Relaxed crystal structures

CuGaO2 (R-3m), relaxed in PBE:
{"group": "R-3m", "cell": {"a": 3.017, "c": 17.31}, "sites": [["Cu", "3a", 0, 0, 0], ["Ga", "3b", 0, 0, 0.5], ["O", "6c", 0, 0, 0.1079]]}

Sc10GaO9 (R-3m), relaxed in PBE:
{"group": "R-3m", "cell": {"a": 3.175, "c": 82.623}, "sites": [["Ga", "3a", 0, 0, 0], ["Sc", "6c", 0, 0, 0.36], ["O", "6c", 0, 0, 0.7093], ["Sc", "6c", 0, 0, 0.0575], ["O", "6c", 0, 0, 0.4067], ["Sc", "6c", 0, 0, 0.756], ["O", "6c", 0, 0, 0.1045], ["Sc", "6c", 0, 0, 0.453], ["O", "6c", 0, 0, 0.8022], ["Sc", "6c", 0, 0, 0.1514], ["O", "3b", 0, 0, 0.5]]}

ScO (Fm-3m), relaxed in PBE:
{"group": "Fm-3m", "cell": {"a": 4.47}, "sites": [["Sc", "4a", 0, 0, 0], ["O", "4b", 0.5, 0.5, 0.5]]}

GaZr5O8 (P-4m2), relaxed in PBE:
{"group": "P-4m2", "cell": {"a": 3.594, "c": 13.78}, "sites": [["Ga", "1a", 0, 0, 0], ["Zr", "2f", 0.5, 0.5, 0.1304], ["Zr", "2e", 0, 0, 0.3121], ["Zr", "1c", 0.5, 0.5, 0.5], ["O", "2g", 0, 0.5, 0.2275], ["O", "2g", 0, 0.5, 0.4173], ["O", "2g", 0, 0.5, 0.605], ["O", "2g", 0, 0.5, 0.7889]]}

La2CuO4 (Cmce), relaxed in PBE:
{"group": "Cmce", "cell": {"a": 5.349, "b": 13.139, "c": 5.578}, "sites": [["Cu", "4a", 0, 0, 0], ["La", "8f", 0, 0.3608, 0.0157], ["O", "8e", 0.25, 0.0129, 0.25], ["O", "8f", 0, 0.1874, -0.0672]]}

CuMg9O10 (P-3m1), relaxed in PBE:
{"group": "P-3m1", "cell": {"a": 3.022, "c": 25.377}, "sites": [["Cu", "1a", 0, 0, 0], ["O", "2c", 0, 0, 0.0695], ["Mg", "2d", "1/3", "2/3", 0.1129], ["O", "2d", "2/3", "1/3", 0.1619], ["Mg", "2c", 0, 0, 0.21], ["O", "2d", "1/3", "2/3", 0.2584], ["Mg", "2d", "2/3", "1/3", 0.3067], ["O", "2c", 0, 0, 0.3551], ["Mg", "2d", "1/3", "2/3", 0.4034], ["O", "2d", "2/3", "1/3", 0.4517], ["Mg", "1b", 0, 0, 0.5]]}

Cu4Sc5O10 (C2/m), relaxed in PBE:
{"group": "C2/m", "cell": {"a": 5.599, "b": 16.193, "c": 6.028, "beta": 107.66}, "sites": [["Cu", "4g", 0, 0.2057, 0], ["Cu", "4g", 0, 0.3879, 0], ["Sc", "2d", 0, 0.5, 0.5], ["Sc", "4h", 0, 0.0936, 0.5], ["Sc", "4h", 0, 0.299, 0.5], ["O", "4i", 0.1201, 0, 0.3377], ["O", "8j", 0.1078, 0.2006, 0.3178], ["O", "8j", 0.1038, 0.3971, 0.3158]]}

La2CuO4 (I4/mmm), relaxed in PBE:
{"group": "I4/mmm", "cell": {"a": 4.017, "c": 12.686}, "sites": [["Cu", "2a", 0, 0, 0], ["La", "4e", 0, 0, 0.3508], ["O", "4c", 0, 0.5, 0], ["O", "4d", 0, 0.5, 0.25]]}

La5Cu2O10 (I4/mmm), relaxed in PBE:
{"group": "I4/mmm", "cell": {"a": 4.016, "c": 31.391}, "sites": [["La", "2a", 0, 0, 0], ["La", "4e", 0, 0, 0.4126], ["La", "4e", 0, 0, 0.2908], ["Cu", "4e", 0, 0, 0.1487], ["O", "8g", 0, 0.5, 0.048], ["O", "8g", 0, 0.5, 0.1492], ["O", "4d", 0, 0.5, 0.25]]}

La5Cu3O11 (P4/mmm), relaxed in PBE:
{"group": "P4/mmm", "cell": {"a": 3.984, "c": 16.611}, "sites": [["La", "1c", 0.5, 0.5, 0], ["La", "2h", 0.5, 0.5, 0.2309], ["La", "2g", 0, 0, 0.3863], ["Cu", "2g", 0, 0, 0.1158], ["Cu", "1d", 0.5, 0.5, 0.5], ["O", "1a", 0, 0, 0], ["O", "4i", 0, 0.5, 0.1166], ["O", "4i", 0, 0.5, 0.3082], ["O", "2e", 0, 0.5, 0.5]]}

Ca4Cu3O7 (Immm), relaxed in PBE:
{"group": "Immm", "cell": {"a": 3.842, "b": 3.243, "c": 27.769}, "sites": [["Cu", "2a", 0, 0, 0], ["Cu", "4i", 0, 0, 0.1407], ["Ca", "4i", 0, 0, 0.4305], ["Ca", "4i", 0, 0, 0.2946], ["O", "4i", 0, 0, 0.0713], ["O", "4i", 0, 0, 0.211], ["O", "2b", 0.5, 0, 0], ["O", "4j", 0.5, 0, 0.1398]]}
